Relaxed surfaces of Ta2C (P-3m1)

Miller indices refer to the conventional cell with roughly a = 3.1 Å, c = 4.9 Å. A slab's termination, or an adsorbate's site, needn't be the most stable one. Unless it was free, the lattice is the bulk crystal's, which may come from another functional.

A (0001) slab with O added as an adsorbate (C6OTa12), relaxed in r2SCAN with the first 9 atoms held:
19
Lattice="0 5.3872 0 -4.6654 2.6936 0 0 0 22.3479" pbc="T T F"
Ta -1.555 0.898 6.233
Ta -3.11 3.591 6.233
Ta 0 3.591 6.233
C 0 0 7.44
C -1.555 2.694 7.44
C -3.11 5.387 7.44
Ta -3.11 1.796 8.682
Ta 0 1.796 8.682
Ta -1.555 4.489 8.682
Ta -1.555 0.898 11.149
Ta -3.11 3.591 11.171
Ta 0 3.591 11.171
C -0.015 0.009 12.389
C -1.555 2.676 12.389
C -3.095 5.396 12.389
Ta -3.07 1.773 13.62
Ta -0.041 1.773 13.621
Ta -1.556 4.536 13.621
O -1.555 0.898 14.737

A (0001) slab with O added as an adsorbate (C6OTa12), relaxed in r2SCAN with the first 9 atoms held:
19
Lattice="0 5.3872 0 -4.6654 2.6936 0 0 0 22.3479" pbc="T T F"
Ta -1.555 0.898 6.233
Ta -3.11 3.591 6.233
Ta 0 3.591 6.233
C 0 0 7.44
C -1.555 2.694 7.44
C -3.11 5.387 7.44
Ta -3.11 1.796 8.682
Ta 0 1.796 8.682
Ta -1.555 4.489 8.682
Ta -1.581 0.913 11.163
Ta -3.084 3.607 11.163
Ta 0 3.561 11.163
C 0 0 12.281
C -1.555 2.694 12.429
C -3.11 5.387 12.429
Ta 0 1.717 13.634
Ta -3.179 1.835 13.634
Ta -1.487 4.529 13.634
O 0 0 14.807
